Relaxed point defects in Cu3Nb2O8 (P-1)

Each is one defect in a periodic cell, named by the atoms that it adds and removes. Nearby atoms may have rearranged, and its site needn't be the most stable one. Unless it was free, the lattice is the bulk crystal's, which may come from another functional.

One O vacancy (Cu24Nb16O63), relaxed in PBEsol:
103
Lattice="-4.3889 -9.9396 0.0385 -18.3621 -18.3073 5.8043 -1.5719 -3.0671 -11.5012" pbc="T T T"
O -4.493 -6.504 -10.551
O -6.627 -11.497 -10.488
Nb -5.831 -10.149 -9.483
Nb -3.654 -5.192 -9.516
O -11.752 -18.704 -9.353
O -9.575 -13.723 -9.361
O -4.925 -8.647 -8.077
O -16.652 -23.573 -7.961
O -14.463 -18.593 -8.025
O -7.09 -13.622 -8.031
O -6.78 -10.706 -7.851
O -4.581 -5.734 -7.87
Nb -12.718 -19.252 -7.712
Nb -10.495 -14.263 -7.702
Cu -15.339 -17.129 -7.158
Cu -7.9 -12.156 -7.11
Cu -5.73 -7.198 -7.14
Cu -17.457 -22.091 -7.034
O -11.922 -17.92 -6.688
O -9.679 -12.952 -6.677
O -18.323 -20.518 -6.251
O -10.936 -15.585 -6.286
O -8.757 -10.581 -6.291
O -20.543 -25.49 -6.227
Cu -19.911 -21.377 -5.685
Cu -14.74 -21.361 -5.697
Cu -12.582 -16.397 -5.747
O -6.794 -12.378 -5.152
O -4.567 -7.405 -5.194
O -16.334 -22.174 -5.097
O -14.258 -17.192 -5.119
O -13.086 -14.873 -4.776
O -3.642 -5.066 -4.784
O -15.405 -19.84 -4.721
O -5.906 -10.002 -4.69
Cu -19.416 -25.388 -4.52
Cu -9.82 -15.753 -4.329
Cu -7.623 -10.832 -4.311
Cu -17.154 -20.62 -4.213
Nb -14.413 -18.536 -3.794
Nb -2.843 -3.744 -3.762
Nb -12.358 -13.568 -3.711
Nb -5.024 -8.664 -3.733
O -18.321 -22.082 -3.565
O -8.743 -12.268 -3.612
O -6.539 -7.257 -3.614
O -20.256 -24.123 -3.413
O -10.616 -14.281 -3.408
O -8.404 -9.369 -3.394
O -18.023 -19.141 -3.317
O -15.651 -18.609 -2.389
O -13.583 -17.031 -2.368
O -15.805 -22.061 -2.285
O -6.283 -12.103 -2.265
O -4.093 -7.144 -2.287
O -13.363 -14.121 -2.108
O -5.967 -9.181 -2.066
O -3.751 -4.253 -2.09
Nb -19.312 -22.652 -1.98
Nb -9.683 -12.782 -1.962
Nb -11.862 -17.704 -1.92
Nb -21.675 -27.806 -1.697
Cu -14.522 -15.597 -1.488
Cu -7.112 -10.63 -1.354
Cu -4.915 -5.681 -1.372
O -20.7 -26.31 -1.101
O -8.877 -11.433 -0.955
O -18.541 -21.366 -0.866
O -11.058 -16.409 -0.875
Cu -16.644 -21.387 -0.712
O -19.747 -23.998 -0.564
O -10.167 -14.046 -0.521
O -7.97 -9.054 -0.547
O -17.625 -18.852 -0.247
Cu -2.248 -4.932 -0.06
Cu -21.343 -24.857 -0.029
Cu -19.161 -19.89 0.128
Cu -11.758 -14.903 0.063
Cu -9.525 -9.946 0.06
O -13.375 -15.727 0.606
O -5.992 -10.759 0.607
O -3.803 -5.812 0.574
O -15.539 -20.698 0.666
O -14.63 -18.367 1.031
O -12.457 -13.374 1.014
Cu -18.65 -24.114 1.427
Cu -9.051 -14.179 1.445
Cu -6.847 -9.197 1.427
Cu -16.392 -19.129 1.516
Nb -13.831 -17.024 2.045
Nb -11.636 -12.087 2.113
O -19.757 -25.576 2.188
O -17.54 -20.612 2.198
O -7.681 -7.731 2.323
O -19.437 -22.647 2.385
O -17.255 -17.669 2.416
O -9.882 -12.721 2.365
O -14.767 -17.57 3.69
O -12.576 -12.627 3.714
Nb -20.711 -26.118 3.835
Nb -18.523 -21.113 3.813
O -19.893 -24.776 4.853
O -17.681 -19.828 4.852
